Relaxed structures from a DFT study of a stack of monoclinic HfO2(001) between Ti3AlC(001) electrodes

They can include metastable forms and reference structures, such as a clean host or a free molecule. Learned potentials proposed many of the starting structures, and made any amorphous part.

A periodic cell (Al24C16Hf60O120Ti56), relaxed in r2SCAN:
276
Lattice="11.465 0 0 0.1213 11.555 0 -0.1703 -0.0264 27.0617" pbc="T T T"
Al 5.279 0.039 0.007
Ti 5.624 3.124 -0.001
Ti 2.598 6.075 0.037
Al 8.382 8.845 0.02
Al 11.021 0.031 0.056
Al 8.294 3.102 0.235
Al 5.463 5.793 0.208
Al 2.535 8.812 0.175
Ti 1.08 1.59 1.822
Ti 3.918 1.578 1.849
Ti 6.875 10.231 1.833
Ti 1.116 4.433 1.879
Ti 9.729 7.323 1.943
C 2.466 0.129 1.958
C 8.209 0.108 2.027
Ti 6.772 1.544 2.024
C 11.113 3.005 2.049
Ti 3.929 4.408 2.017
Ti 6.908 7.373 1.976
C 5.435 8.778 1.995
C 11.173 8.782 2.034
Ti 4.042 10.244 2.01
Ti 9.723 10.207 1.973
Ti 9.68 1.546 2.067
C 5.381 3.006 2.093
Ti 9.743 4.492 2.136
C 2.548 5.887 2.105
C 8.287 5.896 2.068
Ti 1.085 7.29 2.068
Ti 4.019 7.305 2.125
Ti 1.143 10.237 2.084
Ti 6.836 4.462 2.226
Ti 8.133 0.031 4.103
Al 5.343 0.113 4.112
Al 11.08 0.133 4.088
Ti 2.535 0.231 4.066
Al 2.516 2.997 4.13
Ti 11.237 3.039 4.144
Ti 11.083 8.706 4.121
Al 2.581 8.77 4.112
Al 8.299 8.778 4.121
Ti 5.539 8.855 4.099
Ti 5.287 2.915 4.177
Al 8.256 2.984 4.162
Ti 2.475 5.775 4.176
Al 5.414 5.899 4.175
Al 11.15 5.887 4.176
Ti 8.34 5.994 4.21
Ti 1.138 10.233 6.042
Ti 9.678 1.532 6.133
C 2.479 0.118 6.16
C 8.217 0.104 6.185
C 11.105 3.006 6.242
Ti 6.846 4.436 6.195
Ti 3.995 7.341 6.159
C 5.442 8.783 6.177
C 11.167 8.773 6.222
Ti 9.714 10.182 6.181
Ti 4.07 10.277 6.2
Ti 6.741 1.479 6.286
Ti 1.095 1.595 6.284
C 5.398 2.988 6.277
Ti 3.936 4.418 6.282
Ti 9.737 4.487 6.257
C 2.548 5.89 6.275
Ti 1.082 7.294 6.283
Ti 6.907 7.377 6.305
Ti 3.925 1.553 6.388
C 8.271 5.898 6.384
Ti 9.708 7.353 6.423
Ti 6.892 10.212 6.378
Ti 1.111 4.432 6.451
Al 2.572 8.885 8.023
Al 11.041 0.035 8.08
Al 8.283 2.926 8.061
Al 5.408 5.867 8.126
Ti 2.272 -0.009 8.268
Ti 8.286 0.188 8.295
Al 2.588 3.058 8.289
Al 11.103 5.855 8.267
Ti 5.383 8.62 8.263
Ti 11.324 8.961 8.346
Al 5.303 0.071 8.352
Ti 11.108 2.732 8.368
Ti 5.347 3.198 8.356
Ti 2.653 6.196 8.397
Al 8.416 8.943 8.435
Ti 8.298 5.51 8.552
O 3.54 3.228 9.921
O 2.46 0.718 10.014
O 10.307 5.859 9.954
O 5.733 8.266 10.138
O 8.026 0.92 10.159
O 0.242 2.38 10.336
O 11.291 8.608 10.271
O 5.263 11.486 10.301
O 2.55 6.698 10.435
O 7.589 4.819 10.527
Hf 6.413 6.429 10.884
Hf 1.82 8.524 10.862
Hf 4.034 1.561 11.012
Hf 10.931 4.124 10.953
Hf 7.766 2.83 11.102
Hf 8.83 10.915 11.093
Hf 0.836 0.639 11.232
Hf 3.203 4.942 11.228
Hf 10.135 7.372 11.348
Hf 5.426 9.775 11.375
O 5.811 2.522 11.473
O 8.118 7.243 11.642
O 10.389 0.103 11.727
O 1.221 4.687 11.699
O 3.486 9.395 11.678
O 5.092 5.374 12.096
O 9.615 3.093 12.152
O 7.34 10.045 12.238
O 2.735 0.765 12.433
O 0.56 7.604 12.403
O 1.237 10.174 12.473
O 3.534 3.172 12.553
O 10.391 5.59 12.579
O 5.838 7.853 12.648
O 8.096 0.913 12.652
O 9.704 8.772 12.89
O 0.474 1.659 13.042
O 7.383 3.836 13.058
O 2.868 6.055 13.127
O 5.095 10.829 13.168
Hf 5.414 3.544 13.443
Hf 9.956 1.233 13.516
Hf 0.862 5.829 13.544
Hf 7.712 8.191 13.493
Hf 3.07 10.457 13.523
Hf 9.079 4.547 13.884
Hf 4.536 6.849 13.92
Hf 11.473 9.175 13.888
Hf 6.891 11.505 13.934
Hf 2.227 2.222 13.973
O 5.796 1.727 14.244
O 1.289 4.004 14.327
O 8.222 6.39 14.278
O 3.572 8.621 14.288
O 10.576 11.006 14.334
O 9.997 2.878 14.844
O 5.457 5.152 14.831
O 0.91 7.466 14.938
O 7.79 9.804 14.871
O 3.098 0.509 14.969
O 8.471 0.8 15.196
O 3.894 3.11 15.172
O 10.815 5.42 15.175
O 6.262 7.737 15.202
O 1.652 10.032 15.165
O 8.068 4.26 15.716
O 10.347 8.816 15.663
O 1.14 1.903 15.774
O 3.568 6.569 15.811
O 5.907 11.216 15.805
Hf 4.778 1.422 16.136
Hf 0.229 3.735 16.132
Hf 7.146 6.059 16.131
Hf 2.576 8.34 16.149
Hf 9.48 10.66 16.121
Hf 8.532 2.442 16.527
Hf 3.975 4.723 16.55
Hf 10.883 7.051 16.548
Hf 1.635 0.099 16.584
Hf 6.315 9.368 16.559
O 6.521 2.171 16.89
O 1.966 4.466 16.906
O 4.306 9.109 16.905
O 8.875 6.711 16.965
O 11.214 11.309 16.954
O 10.415 2.704 17.472
O 5.872 5.03 17.507
O 1.31 7.319 17.535
O 8.214 9.642 17.518
O 3.537 0.394 17.551
O 8.82 0.558 17.778
O 4.251 2.851 17.776
O 11.169 5.178 17.802
O 6.612 7.49 17.811
O 2.051 9.782 17.829
O 1.262 1.107 18.407
O 8.159 3.496 18.353
O 3.618 5.685 18.441
O 10.509 8.124 18.352
O 5.946 10.338 18.423
Hf 10.71 0.829 18.744
Hf 6.155 3.155 18.735
Hf 1.605 5.442 18.767
Hf 8.503 7.782 18.78
Hf 3.946 10.073 18.788
Hf 3.006 1.813 19.187
Hf 9.88 4.179 19.161
Hf 5.348 6.466 19.193
Hf 0.77 8.755 19.199
Hf 7.686 11.085 19.175
O 6.631 1.343 19.531
O 2 3.578 19.512
O 4.345 8.231 19.542
O 11.363 10.591 19.621
O 9.061 6.035 19.681
O 10.762 2.499 20.04
O 3.899 0.135 20.149
O 1.667 7.078 20.131
O 6.276 4.775 20.165
O 8.576 9.407 20.154
O 9.254 0.403 20.369
O 4.687 2.739 20.353
O 7.019 7.35 20.42
O 0.137 5.02 20.451
O 2.458 9.641 20.539
O 8.793 3.852 20.956
O 11.138 8.41 21.001
O 6.64 10.805 21.005
O 1.964 1.48 21.077
O 4.362 6.173 21.06
Hf 5.53 1.011 21.342
Hf 0.998 3.3 21.351
Hf 7.924 5.657 21.444
Hf 3.391 7.937 21.435
Hf 10.297 10.289 21.401
Hf 9.237 2.043 21.723
Hf 4.853 4.327 21.804
Hf 0.23 6.632 21.814
Hf 7.093 8.998 21.825
Hf 2.459 11.225 21.925
O 2.795 3.955 22.119
O 7.277 1.634 22.232
O 5.083 8.732 22.206
O 0.507 10.891 22.393
O 11.138 2.25 22.503
O 9.734 5.969 22.518
O 2.096 6.84 22.66
O 4.231 0.031 22.782
O 6.687 4.636 22.831
O 9.057 9.229 22.757
O 9.554 0.225 22.944
O 5.027 2.456 22.901
O 7.427 7.202 22.979
O 0.515 4.725 23.157
O 2.838 9.325 23.29
O 8.86 3.133 23.576
O 11.321 7.783 23.585
O 4.44 5.317 23.675
O 6.766 10.087 23.662
O 1.931 0.712 23.875
Hf 2.473 4.881 23.928
Hf -0.076 0.854 23.992
Hf 9.318 7.424 24.031
Hf 6.968 2.543 24.096
Hf 4.787 9.769 24.105
Hf 3.77 1.577 24.33
Hf 10.253 4.325 24.322
Hf 6.16 6.16 24.435
Hf 8.624 10.679 24.366
Hf 1.598 8.14 24.499
O 5.365 7.988 24.883
O 7.617 0.811 24.976
O 11.111 2.628 25.044
O 2.654 3.206 25.018
O 8.269 5.911 24.965
O 2.283 6.414 25.171
O 5.353 2.352 25.318
O 10.517 11.257 25.331
O 8.976 8.862 25.396
O 4.31 11.436 25.408
Al 2.412 3.035 26.942
Ti 5.176 8.458 26.926
Ti 2.529 11.427 26.92
Ti 7.943 0.412 27.009
Ti 10.862 3.032 26.964
Ti 8.027 5.678 26.96
Al 10.921 5.846 26.963
Ti 11.056 8.713 27.017

A periodic cell (Al24C16Hf60O120Ti56, net moment 0.4 μB), relaxed in r2SCAN:
276
Lattice="11.465 0 0 0.1213 11.555 0 -0.1703 -0.0264 27.0617" pbc="T T T"
Al 5.267 0.037 0.011
Ti 5.622 3.123 0
Ti 2.596 6.075 0.039
Al 8.378 8.841 0.017
Al 11.004 0.036 0.052
Al 8.288 3.095 0.224
Al 5.44 5.796 0.21
Al 2.544 8.814 0.174
Ti 1.075 1.586 1.828
Ti 6.873 10.224 1.834
Ti 3.907 1.58 1.857
Ti 1.111 4.429 1.881
Ti 9.723 7.319 1.933
C 2.461 0.124 1.961
C 8.207 0.111 2.027
Ti 6.753 1.528 2.015
C 11.109 3 2.047
Ti 3.925 4.41 2.03
Ti 1.074 7.284 2.05
Ti 6.906 7.371 1.985
C 5.431 8.768 1.99
C 11.17 8.776 2.017
Ti 4.04 10.244 2.01
Ti 9.717 10.198 1.976
Ti 9.671 1.544 2.05
C 5.375 3.002 2.091
Ti 9.736 4.486 2.13
C 2.539 5.885 2.106
C 8.281 5.89 2.076
Ti 4.007 7.308 2.127
Ti 1.13 10.238 2.07
Ti 6.828 4.458 2.228
Ti 8.122 0.029 4.104
Al 5.336 0.108 4.114
Al 11.072 0.131 4.086
Ti 2.528 0.223 4.068
Al 2.508 2.995 4.13
Ti 11.226 3.043 4.143
Ti 11.083 8.7 4.114
Al 2.574 8.769 4.11
Al 8.297 8.773 4.122
Ti 5.531 8.853 4.1
Ti 5.283 2.91 4.177
Al 8.253 2.98 4.161
Ti 2.462 5.777 4.181
Al 5.406 5.894 4.177
Al 11.142 5.884 4.174
Ti 8.336 5.982 4.211
Ti 1.134 10.227 6.044
Ti 9.67 1.531 6.14
C 2.474 0.112 6.164
C 8.21 0.101 6.186
C 11.101 2.995 6.242
Ti 6.841 4.429 6.198
Ti 3.989 7.333 6.163
C 5.436 8.777 6.18
C 11.16 8.772 6.221
Ti 9.711 10.181 6.176
Ti 4.063 10.27 6.201
Ti 6.735 1.476 6.287
Ti 1.1 1.595 6.277
C 5.391 2.984 6.275
Ti 3.926 4.41 6.282
Ti 9.734 4.483 6.269
C 2.541 5.892 6.288
Ti 1.068 7.288 6.284
Ti 6.899 7.369 6.299
Ti 3.921 1.547 6.385
Ti 1.103 4.43 6.448
C 8.267 5.893 6.379
Ti 9.703 7.349 6.415
Ti 6.886 10.207 6.37
Al 2.566 8.88 8.026
Al 11.038 0.037 8.077
Al 8.277 2.92 8.069
Al 5.402 5.861 8.128
Al 5.301 0.066 8.347
Ti 8.284 0.174 8.296
Al 2.586 3.062 8.295
Al 11.098 5.862 8.265
Ti 5.378 8.61 8.263
Ti 11.316 8.962 8.347
Ti 2.388 11.543 8.271
Ti 11.1 2.752 8.377
Ti 5.344 3.188 8.354
Ti 2.651 6.155 8.435
Al 8.406 8.935 8.421
Ti 8.278 5.515 8.543
O 3.569 3.206 9.913
O 2.461 0.713 10.019
O 10.327 5.85 9.96
O 5.741 8.274 10.137
O 8.028 0.919 10.157
O 0.239 2.37 10.336
O 11.28 8.608 10.274
O 5.267 11.48 10.296
O 7.589 4.827 10.526
O 2.564 6.73 10.456
Hf 6.41 6.433 10.886
Hf 1.814 8.538 10.874
Hf 4.041 1.552 11.018
Hf 10.942 4.119 10.962
Hf 7.764 2.834 11.102
Hf 8.832 10.92 11.098
Hf 0.84 0.639 11.243
Hf 3.199 4.94 11.205
Hf 10.137 7.363 11.353
Hf 5.429 9.776 11.379
O 5.817 2.511 11.487
O 8.121 7.253 11.637
O 10.392 0.106 11.731
O 1.227 4.686 11.703
O 3.486 9.407 11.679
O 5.091 5.374 12.087
O 9.614 3.094 12.153
O 7.343 10.047 12.241
O 2.733 0.765 12.438
O 0.56 7.608 12.408
O 3.536 3.169 12.547
O 1.237 10.176 12.473
O 10.397 5.588 12.582
O 5.839 7.854 12.646
O 8.099 0.913 12.652
O 9.706 8.77 12.893
O 0.475 1.666 13.045
O 7.383 3.844 13.057
O 2.869 6.058 13.13
O 5.096 10.838 13.167
Hf 5.413 3.548 13.439
Hf 9.957 1.236 13.519
Hf 0.87 5.833 13.549
Hf 7.714 8.195 13.494
Hf 3.073 10.46 13.527
Hf 9.079 4.549 13.885
Hf 4.534 6.85 13.918
Hf 11.472 9.176 13.893
Hf 6.893 11.51 13.937
Hf 2.232 2.227 13.975
O 5.8 1.732 14.247
O 1.29 4.006 14.328
O 8.225 6.393 14.275
O 3.575 8.625 14.289
O 10.578 11.008 14.335
O 9.999 2.881 14.846
O 5.459 5.157 14.828
O 0.914 7.47 14.942
O 7.793 9.808 14.872
O 3.102 0.513 14.972
O 8.473 0.803 15.196
O 3.895 3.114 15.169
O 10.819 5.424 15.177
O 6.266 7.742 15.201
O 1.655 10.036 15.165
O 8.07 4.264 15.717
O 10.351 8.82 15.668
O 1.145 1.906 15.776
O 3.572 6.574 15.812
O 5.91 11.219 15.807
Hf 4.781 1.426 16.136
Hf 0.232 3.738 16.134
Hf 7.148 6.063 16.13
Hf 9.483 10.664 16.123
Hf 2.579 8.343 16.151
Hf 8.536 2.445 16.528
Hf 3.977 4.727 16.549
Hf 1.638 0.102 16.586
Hf 10.886 7.052 16.551
Hf 6.319 9.37 16.56
O 6.525 2.174 16.888
O 1.969 4.472 16.905
O 4.31 9.113 16.904
O 8.877 6.716 16.962
O 11.218 11.313 16.953
O 10.419 2.707 17.473
O 5.875 5.033 17.505
O 1.315 7.321 17.539
O 8.218 9.644 17.52
O 3.541 0.396 17.553
O 8.823 0.56 17.777
O 4.254 2.854 17.772
O 11.172 5.181 17.802
O 6.614 7.492 17.808
O 2.054 9.784 17.83
O 1.265 1.106 18.408
O 8.163 3.497 18.351
O 3.622 5.687 18.442
O 10.514 8.121 18.358
O 5.951 10.339 18.425
Hf 10.714 0.828 18.745
Hf 6.158 3.156 18.731
Hf 1.608 5.448 18.768
Hf 8.506 7.783 18.78
Hf 3.95 10.074 18.788
Hf 3.01 1.814 19.186
Hf 9.884 4.181 19.16
Hf 5.352 6.47 19.192
Hf 0.775 8.756 19.204
Hf 7.692 11.085 19.176
O 6.634 1.342 19.526
O 2.004 3.58 19.505
O 4.35 8.233 19.541
O 11.362 10.589 19.618
O 9.059 6.033 19.674
O 10.768 2.499 20.041
O 1.673 7.08 20.137
O 3.903 0.135 20.152
O 6.278 4.775 20.161
O 8.584 9.407 20.157
O 4.691 2.739 20.346
O 9.257 0.406 20.368
O 0.141 5.026 20.448
O 7.023 7.353 20.416
O 2.465 9.643 20.537
O 8.793 3.851 20.951
O 11.148 8.414 21.01
O 6.651 10.806 21.01
O 1.968 1.482 21.076
O 4.369 6.177 21.062
Hf 5.536 1.011 21.337
Hf 1.005 3.305 21.342
Hf 7.924 5.659 21.44
Hf 3.404 7.945 21.438
Hf 10.296 10.288 21.404
Hf 9.242 2.047 21.721
Hf 4.857 4.326 21.796
Hf 0.235 6.64 21.823
Hf 7.107 8.997 21.831
Hf 2.471 11.226 21.923
O 2.803 3.953 22.113
O 7.283 1.639 22.224
O 5.095 8.737 22.208
O 0.516 10.897 22.38
O 11.137 2.277 22.511
O 9.732 5.965 22.503
O 2.106 6.86 22.672
O 4.245 0.035 22.784
O 6.683 4.64 22.831
O 9.069 9.225 22.764
O 9.562 0.23 22.943
O 5.033 2.456 22.891
O 7.429 7.197 22.972
O 0.539 4.727 23.133
O 2.847 9.34 23.29
O 8.86 3.145 23.574
O 11.326 7.764 23.611
O 4.434 5.31 23.668
O 6.782 10.078 23.674
O 1.94 0.714 23.867
Hf 2.483 4.878 23.927
Hf -0.066 0.849 23.974
Hf 6.975 2.541 24.086
Hf 9.315 7.379 24.056
Hf 4.802 9.788 24.113
Hf 3.774 1.587 24.323
Hf 10.305 4.302 24.287
Hf 6.137 6.175 24.429
Hf 8.647 10.672 24.376
Hf 1.615 8.146 24.499
O 5.333 7.979 24.871
O 7.619 0.815 24.959
O 2.651 3.206 25.02
O 8.176 5.965 25.013
O 11.131 2.601 25.055
O 2.247 6.397 25.176
O 5.353 2.377 25.307
O 10.566 11.237 25.314
O 9.039 8.858 25.416
O 4.296 11.455 25.413
Al 2.408 3.035 26.948
Ti 5.17 8.494 26.906
Ti 2.525 11.437 26.929
Ti 7.911 0.373 26.988
Ti 10.871 3.024 26.961
Ti 7.991 5.684 26.979
Al 10.889 5.819 26.954
Ti 11.034 8.723 26.978
